Relaxed point defects in GeB31P32 (P-43m)

Each is one defect in a periodic cell, named by the atoms that it adds and removes. Nearby atoms may have rearranged, and its site needn't be the most stable one. Unless it was free, the lattice is the bulk crystal's, which may come from another functional.

One interstitial H atom (B31GeHP32), relaxed in r2SCAN+rVV10 with the lattice free:
65
Lattice="9.1269 0.0006 0.0006 0.0006 9.1269 0.0006 0.0006 0.0006 9.1269" pbc="T T T"
B 9.123 4.555 0.001
B 6.81 6.808 0
B 4.558 9.121 0.001
Ge 0.072 0.069 0.076
P 5.7 1.133 1.139
P 3.447 3.444 1.134
P 7.974 3.421 1.14
P 1.136 5.697 1.139
P 5.687 5.685 1.14
P 3.424 7.972 1.14
P 7.863 7.86 1.256
P 1.401 1.399 1.405
H 2.273 2.271 2.277
B 4.58 2.276 2.282
B 9.08 2.327 2.333
B 2.278 4.577 2.282
B 6.838 4.559 2.281
B 4.561 6.836 2.281
B 9.118 6.805 2.314
B 2.329 9.078 2.333
B 6.807 9.116 2.314
P 7.974 1.134 3.427
P 5.705 3.415 3.421
P 3.417 5.703 3.421
P 7.982 5.68 3.44
P 1.136 7.972 3.427
P 5.683 7.979 3.44
P 3.447 1.128 3.45
P 1.13 3.444 3.45
B 2.278 2.276 4.583
B 6.838 2.275 4.565
B 4.557 4.555 4.561
B 9.121 4.566 4.572
B 2.277 6.836 4.565
B 6.839 6.837 4.563
B 4.568 9.119 4.572
B 9.124 9.121 4.562
P 1.136 1.133 5.704
P 5.687 1.133 5.691
P 3.417 3.415 5.709
P 7.982 3.434 5.687
P 1.136 5.685 5.691
P 5.699 5.697 5.703
P 3.437 7.979 5.687
P 7.983 7.98 5.699
B 4.561 2.275 6.842
B 9.118 2.308 6.811
B 2.277 4.559 6.842
B 6.839 4.557 6.843
B 4.559 6.837 6.843
B 9.124 6.809 6.815
B 2.311 9.116 6.811
B 6.811 9.121 6.815
P 7.863 1.25 7.867
P 1.252 7.86 7.867
P 3.424 1.134 7.978
P 1.136 3.421 7.978
P 5.683 3.434 7.986
P 3.437 5.68 7.986
P 7.983 5.693 7.987
P 5.696 7.98 7.987
B 2.329 2.327 9.084
B 6.807 2.308 9.122
B 4.568 4.566 9.125
B 2.311 6.805 9.122
